Relaxed structures from a DFT study of randomly placed Si atoms on Mo sites in Mo3Si (Pm-3n); 12.0 per 100 lattice sites, or 16% of the Mo sites

They can include metastable forms, forms that only their symmetry keeps from distorting, and reference structures, such as a clean host or a free molecule. Many lattices were held, and may come from another functional. Learned potentials proposed many of the starting structures, and made any amorphous part.

A periodic cell (121 Mo and 71 Si atoms), relaxed in PBEsol with the lattice free:
192
Lattice="0.0394 -9.7194 -9.6565 -0.0033 -9.7186 9.6558 -14.5115 0.0271 0.032" pbc="T T T"
Si -4.737 -9.615 -9.44
Mo -13.205 -9.775 -7.281
Mo -1.076 -9.731 -7.336
Si -7.075 -12.084 -7.161
Mo -10.803 -9.66 -7.227
Mo -8.358 -9.689 -7.224
Mo -5.892 -9.663 -7.115
Mo -3.44 -9.871 -7.003
Si -14.072 -12.203 -6.074
Mo -9.607 -12.144 -6.056
Mo -14.425 -7.274 -6.121
Mo -9.646 -7.253 -6.055
Mo -4.659 -12.172 -5.961
Si -5.061 -7.283 -5.958
Si -2.234 -13.314 -4.95
Si -2.041 -8.631 -5.049
Si -14.34 -9.744 -4.911
Si -9.63 -14.552 -4.789
Mo -12.043 -13.374 -4.846
Mo -7.223 -13.351 -4.787
Mo -12.003 -10.93 -4.84
Mo -7.24 -10.918 -4.768
Si -9.63 -9.705 -4.811
Mo -12.043 -8.502 -4.84
Mo -7.261 -8.49 -4.769
Mo -2.458 -6.256 -4.817
Mo -12.058 -6.064 -4.805
Mo -7.22 -6.034 -4.798
Si -9.662 -4.854 -4.791
Si -0.006 -4.943 -4.836
Si -4.794 -14.558 -4.743
Si -4.89 -9.632 -4.711
Si -2.646 -10.945 -4.584
Mo -0.188 -12.089 -3.827
Mo 0.009 -7.386 -3.698
Mo -9.678 -7.259 -3.555
Mo -4.832 -7.235 -3.589
Mo -9.619 -12.163 -3.537
Mo -4.864 -12.062 -3.547
Mo -1.266 -9.743 -2.556
Si -5.967 -4.934 -2.646
Mo -1.289 -14.517 -2.513
Si -12.174 -12.154 -2.469
Mo -1.142 -4.95 -2.508
Si -7.231 -16.919 -2.35
Mo -10.873 -14.56 -2.358
Mo -8.403 -14.574 -2.386
Mo -13.324 -14.518 -2.449
Mo -5.919 -14.526 -2.379
Mo -13.318 -9.73 -2.424
Mo -10.906 -9.728 -2.413
Mo -8.468 -9.712 -2.379
Mo -3.675 -9.716 -2.357
Si -12.127 -7.283 -2.415
Si -7.317 -7.263 -2.365
Si -2.398 -7.303 -2.416
Mo -10.91 -4.809 -2.383
Si -3.605 -4.809 -2.355
Si -2.393 -2.517 -2.422
Si -3.597 -14.955 -2.325
Si -2.5 -12.214 -2.286
Si -7.293 -12.146 -2.331
Mo -6.08 -9.669 -2.339
Si -13.292 -4.827 -2.316
Mo -8.365 -4.789 -2.349
Si -7.26 -2.367 -2.347
Mo -0.035 -12.138 -1.275
Mo -14.468 -16.868 -1.164
Si -9.935 -12.05 -1.19
Mo -0.025 -7.352 -1.203
Mo -4.84 -7.234 -1.171
Si -9.787 -7.07 -1.194
Mo -0.016 -2.506 -1.22
Si -4.909 -1.963 -1.175
Mo -9.677 -17.002 -1.109
Mo -4.768 -17.005 -1.111
Mo -4.853 -12.097 -1.128
Mo -9.702 -2.368 -1.103
Si -11.854 -15.769 -0.115
Si -0.037 -14.53 -0.067
Si -0.014 -9.734 -0.065
Mo -2.456 -3.788 -0.092
Mo -2.453 -1.238 -0.06
Si -9.73 -19.396 0.02
Si -7.446 -18.192 0.015
Mo -2.341 -18.235 0.021
Mo -12.159 -18.148 0.019
Mo -2.386 -15.761 -0.026
Si -4.812 -14.566 0.005
Si -9.57 -14.449 -0.017
Mo -12.167 -13.399 -0.012
Mo -2.425 -13.31 0.041
Mo -12.118 -10.948 -0.019
Mo -2.438 -10.878 0.036
Si -9.671 -9.666 0.005
Si -4.842 -9.674 0.048
Mo -12.108 -8.506 0.013
Mo -7.243 -8.483 0.037
Mo -2.401 -8.446 -0.013
Mo -12.073 -6.059 -0.01
Mo -7.25 -6.032 0.018
Si -0.056 -4.909 -0.032
Si -9.68 -4.749 0.025
Mo -12.159 -3.611 0.005
Mo -12.147 -1.177 -0.002
Mo -7.173 -15.832 0.051
Mo -7.181 -13.341 0.052
Mo -7.239 -10.918 0.054
Si -4.859 -4.843 0.13
Mo -7.213 -3.581 0.078
Mo -7.169 -1.106 0.084
Si -2.549 -6.106 0.335
Si -0.072 -17.253 1.151
Si -9.548 -16.688 1.246
Mo -9.653 -12.116 1.169
Mo -0.017 -12.115 1.163
Si -14.306 -7.318 1.2
Mo -9.648 -7.269 1.173
Mo -4.803 -2.46 1.166
Mo -0.027 -2.456 1.233
Si -9.313 -2.296 1.242
Mo -4.795 -12.142 1.287
Mo -4.841 -7.268 1.262
Mo -4.678 -16.993 1.355
Si -2.396 -2.488 2.216
Si -3.552 -14.511 2.259
Si -11.914 -2.41 2.318
Si -12.042 -17.008 2.406
Si -7.247 -16.985 2.409
Si -2.342 -16.979 2.397
Mo -10.91 -14.577 2.362
Mo -1.159 -14.582 2.381
Mo -8.421 -14.53 2.446
Si -12.047 -12.118 2.38
Mo -13.305 -9.706 2.417
Mo -10.875 -9.701 2.413
Mo -8.448 -9.7 2.442
Mo -3.649 -9.707 2.437
Mo -1.22 -9.709 2.413
Si -12.061 -7.264 2.422
Si -7.255 -7.248 2.436
Mo -10.86 -4.865 2.421
Mo -1.203 -4.864 2.434
Mo -13.28 -4.832 2.421
Mo -8.449 -4.813 2.429
Mo -5.944 -14.579 2.453
Si -7.228 -12.152 2.455
Si -2.385 -12.151 2.456
Mo -6.05 -9.698 2.474
Si -2.4 -7.306 2.491
Mo -3.634 -4.855 2.494
Mo -6.055 -4.838 2.496
Si -13.288 -14.386 2.603
Mo -0.007 -7.307 3.527
Mo 0.013 -12.182 3.595
Mo -9.65 -12.132 3.646
Mo -9.659 -7.267 3.635
Mo -4.829 -12.116 3.689
Mo -4.84 -7.289 3.664
Si -4.773 -14.585 4.702
Mo -2.4 -13.448 4.835
Mo -12.094 -13.333 4.819
Mo -12.092 -10.908 4.834
Si -0.005 -9.719 4.801
Mo -12.092 -8.491 4.835
Mo -2.413 -8.499 4.849
Mo -12.082 -6.072 4.834
Si -14.496 -4.901 4.83
Mo -7.232 -13.316 4.862
Mo -2.417 -10.97 4.855
Mo -7.234 -10.902 4.904
Si -4.793 -9.756 4.908
Si -9.659 -9.7 4.882
Mo -7.254 -8.477 4.856
Mo -7.245 -6.057 4.872
Mo -2.433 -6.02 4.859
Mo -0.008 -12.172 5.998
Mo -0.021 -7.287 6.007
Mo -9.681 -12.12 6.06
Mo -9.678 -7.266 6.055
Mo -4.839 -7.294 6.068
Mo -4.768 -12.349 6.173
Si -1.274 -9.968 7.13
Si -6.049 -9.427 7.147
Mo -13.409 -9.697 7.226
Si -12.136 -7.289 7.243
Si -12.11 -12.113 7.257
Mo -10.923 -9.682 7.26
Mo -8.413 -9.675 7.321
Mo -3.679 -9.729 7.314
Si -2.367 -7.425 7.277
Si -0.032 -9.791 9.53

A periodic cell (121 Mo and 71 Si atoms), relaxed in PBEsol with the lattice free:
192
Lattice="4.8515 -9.727 4.9033 14.4279 4.7831 -0.0344 -0.0361 4.7883 14.5955" pbc="T T T"
Mo 11.961 3.585 0.173
Mo 9.644 2.364 1.225
Mo 14.502 2.335 1.263
Mo 3.553 -0.134 2.448
Si 7.218 2.254 2.433
Si 12.108 2.282 2.428
Mo 13.273 4.855 2.358
Si 2.392 -2.459 2.463
Si 7.239 -2.489 2.454
Mo 6.011 -0.079 2.463
Mo 8.427 -0.09 2.459
Mo 10.831 -0.092 2.453
Mo 13.251 -0.084 2.467
Mo 15.669 -0.124 2.45
Si 1.206 0.181 2.688
Mo 4.837 2.322 3.532
Si 14.427 2.211 3.633
Mo 9.646 2.363 3.645
Mo 14.403 -2.555 3.698
Mo 4.805 -2.49 3.676
Mo 9.691 -2.517 3.726
Si 12.033 -3.713 4.472
Si 14.563 -4.999 4.676
Si 17.089 -3.777 4.674
Si 4.753 -0.053 4.848
Si 14.444 -0.049 4.838
Mo 7.293 3.502 4.822
Mo 12.048 3.53 4.781
Mo 7.312 -6.18 4.931
Si 4.82 -4.933 4.872
Si 9.661 -4.871 4.862
Mo 2.415 -3.697 4.877
Mo 7.202 -3.689 4.863
Mo 16.831 -1.407 4.9
Mo 7.224 -1.269 4.877
Mo 2.36 -1.217 4.889
Si 9.635 -0.047 4.852
Mo 7.215 1.121 4.898
Mo 12.034 1.074 4.883
Mo 2.414 1.318 4.876
Si 14.396 4.816 4.891
Mo 12.03 -1.393 4.99
Mo 12.157 -6.01 5.063
Si 9.716 4.754 5.129
Mo 4.822 2.341 6
Mo 14.433 2.353 6.001
Mo 4.883 -7.306 6.115
Si 9.63 -7.09 6.076
Mo 4.775 -2.472 6.076
Si 9.458 -2.336 6.137
Si 14.46 -2.191 6.055
Mo 9.632 2.318 6.09
Si 6.159 -4.971 7.09
Si 7.345 -7.328 7.345
Mo 11.001 -5.106 7.331
Mo 3.756 -4.87 7.321
Mo 8.581 -4.549 7.272
Si 12.072 -2.601 7.306
Si 2.393 -2.482 7.287
Si 16.951 -2.485 7.298
Si 7.051 -2.433 7.307
Mo 10.765 -0.165 7.315
Mo 8.359 -0.08 7.335
Mo 13.222 -0.106 7.279
Mo 15.675 -0.11 7.267
Mo 3.502 -0.011 7.285
Mo 5.923 -0.011 7.292
Si 12.032 2.338 7.258
Si 2.329 2.379 7.34
Si 7.166 2.408 7.313
Mo 8.418 4.753 7.327
Mo 13.17 4.79 7.279
Si 1.13 -0.156 7.392
Si 13.406 -5.083 7.476
Si 15.73 -5.128 7.543
Si 10.811 4.724 7.558
Mo 14.521 -2.739 8.357
Mo 4.737 -2.44 8.547
Si 9.364 -2.305 8.538
Mo 14.408 2.347 8.479
Mo 4.75 2.411 8.467
Mo 9.62 2.39 8.507
Mo 14.391 7.2 8.507
Mo 4.901 -7.231 8.599
Si 9.625 -5.076 9.631
Mo 11.945 -1.387 9.627
Si 14.432 -0.18 9.615
Si 4.808 -4.819 9.739
Mo 12.163 -3.824 9.68
Mo 16.881 -3.706 9.693
Mo 7.227 -3.647 9.693
Mo 16.842 -1.297 9.697
Mo 2.348 -1.215 9.729
Mo 7.173 -1.201 9.729
Si 4.755 -0.009 9.715
Mo 12.028 1.102 9.689
Mo 16.803 1.129 9.705
Mo 2.342 1.24 9.734
Mo 7.154 1.263 9.729
Mo 12.009 3.527 9.721
Si 7.386 3.604 9.739
Si 14.374 4.773 9.713
Mo 11.992 5.98 9.732
Si 9.559 0.077 9.773
Si 4.901 4.786 9.848
Si 9.609 4.816 9.78
Si 6.997 -6.04 10.012
Si 2.369 3.59 10.086
Si 9.881 -2.581 10.858
Mo 14.463 -2.517 10.901
Mo 14.386 2.294 10.915
Mo 14.398 7.207 10.938
Mo 4.78 -7.283 11.007
Mo 4.779 -2.433 10.967
Mo 4.731 2.334 10.971
Mo 9.62 2.372 10.982
Si 13.213 -0.045 11.828
Mo 10.742 -4.867 11.955
Mo 6.049 -4.847 12.14
Si 7.234 -2.492 12.123
Si 16.825 -2.542 12.144
Mo 10.877 -0.18 12.124
Mo 8.409 -0.074 12.147
Mo 15.56 -0.109 12.131
Mo 18.018 -0.106 12.119
Si 16.797 2.308 12.123
Mo 8.319 4.758 12.122
Mo 15.614 4.77 12.149
Si 11.964 7.253 12.139
Si 12.112 -2.551 12.17
Mo 3.576 -0.064 12.193
Mo 5.988 -0.07 12.155
Si 7.199 2.348 12.171
Si 11.989 2.327 12.178
Mo 3.649 4.787 12.186
Mo 10.783 4.783 12.176
Mo 13.208 4.786 12.162
Si 2.375 2.37 12.281
Si 5.989 4.779 12.504
Si 8.422 -5.063 12.656
Mo 14.463 -2.555 13.348
Mo 9.612 -2.547 13.283
Mo 9.577 7.135 13.345
Mo 4.815 -2.482 13.39
Mo 9.609 2.345 13.42
Mo 4.815 2.363 13.412
Mo 14.397 2.362 13.351
Mo 14.365 7.14 13.393
Si 14.34 -0.102 14.423
Si 11.937 6.005 14.356
Mo 16.826 1.114 14.54
Si 4.81 -4.907 14.604
Mo 7.244 -3.79 14.592
Mo 12.042 -3.761 14.564
Mo 7.235 -1.307 14.584
Mo 12.011 -1.316 14.574
Mo 16.822 -1.328 14.565
Si 4.813 -0.089 14.606
Si 9.633 -0.121 14.567
Mo 2.391 1.141 14.641
Mo 7.214 1.099 14.61
Mo 12.009 1.131 14.586
Mo 7.2 3.529 14.626
Mo 16.808 3.522 14.571
Mo 2.412 3.62 14.648
Mo 12.003 3.634 14.581
Si 9.597 4.753 14.61
Si 14.382 4.751 14.637
Mo 7.218 5.975 14.567
Si 14.414 9.477 14.589
Si 4.762 4.782 14.69
Mo 4.807 -2.521 15.81
Mo 9.659 -2.522 15.79
Mo 14.434 -2.507 15.803
Mo 4.794 2.287 15.848
Mo 14.431 2.284 15.806
Mo 9.604 2.307 15.851
Si 15.628 -0.048 16.62
Si 12.033 2.342 16.93
Mo 6.016 -4.929 17.049
Si 7.27 -2.53 16.994
Si 12.04 -2.537 17.038
Mo 8.422 -0.116 17.023
Mo 10.85 -0.128 17.025
Mo 13.292 -0.142 16.992
Si 16.825 2.284 17.007
Mo 3.62 -0.107 17.063
Mo 6.029 -0.131 17.051
Mo 17.967 -0.14 17.066
Mo 4.829 -2.543 18.262
Mo 9.709 -2.536 18.299
Si 7.096 -3.749 19.223

A periodic cell (121 Mo and 71 Si atoms), relaxed in PBEsol with the lattice free:
192
Lattice="0.0615 -9.6457 -9.6552 0.0155 -9.642 9.6516 -14.6248 -4.7637 0.0339" pbc="T T T"
Si -2.77 -10.718 -9.422
Mo -9.725 -12.111 -8.372
Mo -4.886 -12.059 -8.434
Mo -1.439 -9.526 -7.536
Mo -13.537 -14.447 -7.315
Si -12.25 -12.053 -7.287
Mo -8.561 -14.456 -7.191
Mo -11.054 -14.439 -7.232
Si -7.314 -12.097 -7.207
Si -2.449 -12.095 -7.189
Mo -6.033 -9.653 -7.203
Si -3.694 -9.586 -6.816
Mo -0.045 -12.001 -6.202
Mo -0.003 -7.233 -6.077
Mo -4.838 -12.04 -5.999
Si -9.924 -11.905 -5.994
Si -12.358 -17.931 -5.116
Si -0.053 -9.651 -4.953
Si -4.888 -14.562 -4.853
Mo -12.239 -13.357 -4.854
Si -7.567 -15.653 -4.806
Si -9.727 -14.32 -4.82
Mo -7.209 -13.321 -4.783
Mo -12.169 -10.861 -4.838
Mo -7.268 -10.875 -4.782
Mo -2.411 -10.918 -4.847
Si -9.715 -9.61 -4.77
Mo -7.296 -8.449 -4.769
Mo -2.38 -5.93 -4.794
Si -2.668 -13.28 -4.734
Si -14.524 -9.606 -4.726
Si -4.89 -9.624 -4.674
Mo -2.405 -8.453 -4.749
Si -11.887 -15.707 -4.48
Mo -14.401 -16.767 -3.721
Mo -4.766 -16.888 -3.627
Mo -9.683 -12.065 -3.598
Mo -4.823 -12.12 -3.554
Mo 0.034 -7.266 -3.646
Mo -9.63 -16.765 -3.511
Mo -9.712 -7.187 -3.543
Si -4.755 -6.906 -3.538
Si -2.285 -16.789 -2.605
Mo -13.188 -19.177 -2.505
Mo -1.052 -14.443 -2.512
Si -2.312 -12.075 -2.451
Si -12.133 -12.029 -2.46
Mo -8.496 -19.281 -2.442
Si -7.184 -16.878 -2.358
Mo -5.982 -14.508 -2.384
Mo -3.52 -14.494 -2.361
Mo -13.356 -14.429 -2.41
Si -7.275 -12.081 -2.375
Mo -8.429 -9.661 -2.386
Mo -3.554 -9.693 -2.38
Mo -1.137 -9.676 -2.422
Mo -13.331 -9.621 -2.368
Mo -10.896 -9.626 -2.4
Si -12.119 -7.161 -2.417
Si -7.147 -7.197 -2.377
Si -2.378 -7.208 -2.403
Mo -1.116 -4.779 -2.371
Mo -6.034 -4.748 -2.398
Mo -3.577 -4.739 -2.379
Mo -8.414 -14.479 -2.345
Mo -10.907 -14.429 -2.338
Mo -6.01 -9.676 -2.339
Si -12.061 -16.84 -2.23
Si -10.848 -19.2 -2.053
Mo -14.465 -21.593 -1.309
Mo -14.547 -16.836 -1.225
Mo -4.792 -12.079 -1.171
Mo -14.56 -12.049 -1.209
Si -9.866 -12.003 -1.177
Si -9.401 -7.437 -1.225
Mo -4.735 -7.261 -1.203
Si -0.143 -2.172 -1.169
Mo -9.666 -16.892 -1.06
Mo -4.624 -16.914 -1.112
Si -2.133 -18.063 -0.272
Si -14.469 -23.906 -0.059
Mo -12.079 -22.882 -0.06
Si -14.531 -19.218 -0.071
Si -11.703 -8.374 -0.147
Mo -12.114 -20.473 0.005
Mo -7.286 -20.533 0.036
Si -5.005 -19.255 0.035
Mo -7.29 -18.071 0.024
Si -14.559 -14.457 0.02
Si -4.843 -14.473 0.013
Si -9.67 -14.392 0.03
Mo -2.348 -13.345 -0.048
Mo -12.148 -13.175 0.022
Mo -7.232 -13.236 0.047
Mo -2.357 -10.901 -0.001
Mo -7.205 -10.831 0.038
Mo -12.175 -10.709 -0.025
Si -14.589 -9.712 -0.006
Si -9.597 -9.709 0.047
Si -4.789 -9.605 0.027
Mo -2.366 -8.456 -0.018
Mo -7.258 -8.336 0.006
Mo -12.398 -6.072 -0.034
Mo -2.388 -5.989 -0.024
Si -9.821 -4.809 -0.023
Si -4.831 -4.818 -0.033
Mo -7.321 -3.685 -0.023
Mo -2.312 -3.435 0.001
Mo -12.123 -18.039 0.09
Mo -7.235 -15.666 0.058
Mo -12.131 -15.589 0.083
Si -9.657 -19.283 0.159
Si -2.578 -15.756 0.213
Si -7.555 -5.998 0.345
Mo -0.097 -16.803 1.093
Si -14.462 -7.397 1.111
Mo -9.793 -7.164 1.115
Mo -14.565 -16.861 1.211
Mo -4.798 -12.063 1.222
Mo -9.684 -12.009 1.24
Mo 0.023 -7.265 1.172
Si -5.21 -7.146 1.176
Mo -4.89 -16.899 1.304
Si -9.884 -16.677 1.274
Si -12.165 -11.958 2.349
Si -2.464 -7.233 2.337
Si -12.229 -7.122 2.304
Mo -3.669 -4.827 2.336
Mo -13.473 -19.261 2.409
Mo -6.027 -14.452 2.442
Mo -3.569 -14.526 2.36
Mo -13.356 -14.395 2.443
Mo -10.916 -14.393 2.444
Mo -8.45 -14.433 2.443
Si -2.385 -12.099 2.42
Si -7.281 -12.027 2.435
Mo -3.59 -9.667 2.406
Mo -1.147 -9.658 2.397
Mo -6.028 -9.584 2.417
Mo -13.448 -9.526 2.362
Mo -10.982 -9.542 2.377
Mo -6.124 -4.845 2.404
Mo -1.247 -4.799 2.352
Mo -10.973 -19.306 2.471
Mo -8.474 -19.344 2.499
Si -12.165 -16.855 2.485
Si -7.305 -16.897 2.454
Mo -8.495 -9.594 2.464
Si -2.461 -16.874 2.58
Si -7.433 -7.219 2.567
Si -1.199 -14.364 2.746
Mo -4.797 -7.24 3.543
Mo 0.015 -7.226 3.548
Mo -9.687 -16.885 3.605
Mo -4.823 -12.021 3.623
Mo -14.581 -16.832 3.667
Si -9.931 -11.685 3.661
Mo -9.952 -7.171 3.679
Mo -4.868 -16.893 3.787
Mo -12.231 -10.677 4.737
Mo -2.381 -5.963 4.718
Si -0.068 -4.761 4.735
Mo -12.116 -15.582 4.834
Si -9.651 -14.538 4.785
Si -14.563 -14.417 4.835
Si -4.765 -14.394 4.802
Mo -7.217 -13.226 4.845
Mo -12.02 -13.102 4.801
Mo -2.372 -10.884 4.801
Mo -7.382 -10.824 4.819
Si -4.846 -9.615 4.84
Mo -2.389 -8.459 4.766
Mo -12.129 -18.047 4.85
Mo -7.221 -15.659 4.858
Si -9.784 -9.46 4.899
Mo -7.274 -8.336 4.881
Si -2.257 -13.223 5.183
Si -9.498 -12.228 5.971
Mo -14.551 -11.954 5.952
Mo -4.789 -11.996 6.041
Mo -14.543 -16.809 6.152
Mo -10.908 -14.417 7.193
Mo -8.47 -14.362 7.19
Mo -13.309 -14.343 7.161
Si -12.096 -11.945 7.198
Mo -6.07 -9.619 7.245
Mo -1.13 -9.572 7.213
Si -7.228 -12.001 7.273
Si -2.401 -11.95 7.3
Mo -3.583 -9.597 7.331
Mo -9.741 -11.985 8.385
Mo -4.826 -12.005 8.46
